Relaxed surfaces of MgZrF6 (Fm-3m)

Miller indices refer to the conventional cell with roughly a = 8.0 Å. A slab's termination, or an adsorbate's site, needn't be the most stable one. Unless it was free, the lattice is the bulk crystal's, which may come from another functional.

A (100) slab (12 F, 2 Mg and 2 Zr atoms), relaxed in r2SCAN:
16
Lattice="5.6429 0 0 0 5.6429 0 0 0 23.014" pbc="T T F"
F 0 0 7.387
Zr 0 0 9.286
F 1.445 1.445 9.412
F 4.198 1.445 9.412
F 1.445 4.198 9.412
F 4.198 4.198 9.412
Mg 2.821 2.821 9.745
F 0 0 11.369
F 2.821 2.821 11.645
Mg 0 0 13.269
F 1.377 1.377 13.603
F 4.266 1.377 13.603
F 1.377 4.266 13.603
F 4.266 4.266 13.603
Zr 2.821 2.821 13.728
F 2.821 2.821 15.627

A (100) slab with CO added as an adsorbate (1 C, 12 F, 2 Mg, 1 O and 2 Zr atoms), relaxed in r2SCAN with the first 9 atoms held:
18
Lattice="5.6429 0 0 0 5.6429 0 0 0 23.014" pbc="T T F"
F 0 0 6.137
Zr 0 0 8.036
F 1.445 1.445 8.162
F 4.198 1.445 8.162
F 1.445 4.198 8.162
F 4.198 4.198 8.162
Mg 2.821 2.821 8.495
F 0 0 10.119
F 2.821 2.821 10.395
Mg 0 0.001 12.058
F 1.387 1.388 12.316
F 4.257 1.387 12.317
F 1.387 4.258 12.319
F 4.257 4.257 12.32
Zr 2.822 2.822 12.449
F 2.821 2.818 14.371
C 0.002 0.01 14.564
O 0.005 0.021 15.685

A (100) slab with CO added as an adsorbate (1 C, 12 F, 2 Mg, 1 O and 2 Zr atoms), relaxed in r2SCAN with the first 9 atoms held:
18
Lattice="5.6429 0 0 0 5.6429 0 0 0 23.014" pbc="T T F"
F 0 0 6.137
Zr 0 0 8.036
F 1.445 1.445 8.162
F 4.198 1.445 8.162
F 1.445 4.198 8.162
F 4.198 4.198 8.162
Mg 2.821 2.821 8.495
F 0 0 10.119
F 2.821 2.821 10.395
Mg 0 0 12.044
F 1.383 1.383 12.327
F 4.26 1.383 12.328
F 1.383 4.26 12.327
F 4.26 4.26 12.328
Zr 2.821 2.821 12.458
F 2.821 2.821 14.374
O 5.642 0 14.467
C 5.636 0 15.597
